Crystal record: Ca3SSe2 (P-6m2)

The formula and the starting structure were drawn at random, so another structure may well be more stable.

Structure relaxed by PBE in the program VASP. Also run on that structure: the hybrid HSE06@PBE (GPAW) and r2SCAN+rVV10 (VASP). Relaxed separately: the machine-learned potential PET-OMat-S.

Computing times, on virtual CPUs of a shared server
Method | k-points | One run
PBE (VASP) | 8×8×3 | not given
r2SCAN+rVV10 (VASP) | 8×8×3 | not given
HSE06@PBE (GPAW) | 4×4×2 | 1.9 min on 2 CPUs
PET-OMat-S | n/a | under 1 s on 1 CPU
One run is the wall time to compute the 6-atom cell from scratch, at fixed geometry with those k-points, plus any analysis of its bands, orbitals and charges, which differs between methods.

The formation energy's elemental references include the S8 molecule.

The crystal is hexagonal (P-6m2). Its primitive cell in extended XYZ format, in Å:
6
Lattice="4.0952 0 0 -2.0476 3.5465 0 0 0 10.6115" pbc="T T T"
S 0 0 0
Ca 0 2.364 1.716
Ca 0 0 5.306
Ca 0 2.364 8.896
Se 2.048 1.182 3.477
Se 2.048 1.182 7.134

Property | Method and value
Band gap (eV) | PBE gives 2.22, HSE06@PBE gives 3.31, r2SCAN+rVV10 gives 2.61
Formation energy (eV/atom) | PBE gives −1.985, PET-OMat-S gives −1.987
Volume per atom (Å³) | PBE gives 25.69, PET-OMat-S gives 25.68
Mean static permittivity | PBE gives 12.7
Bulk modulus (GPa) | PBE gives 50, PET-OMat-S gives 49
Harmonic-mean electron mass (m_e) | PBE gives 0.566, r2SCAN+rVV10 gives 0.567
Harmonic-mean hole mass (m_e) | PBE gives 0.61, r2SCAN+rVV10 gives 0.62
Mean electronic permittivity | PBE gives 5.41
Shear modulus (GPa) | PBE gives 30, PET-OMat-S gives 30

In PBE the gap is indirect; the valence edge is mainly Se p and S p; the conduction edge is mainly Ca d.

At 0 K, PBE finds no imaginary vibration at the zone centre.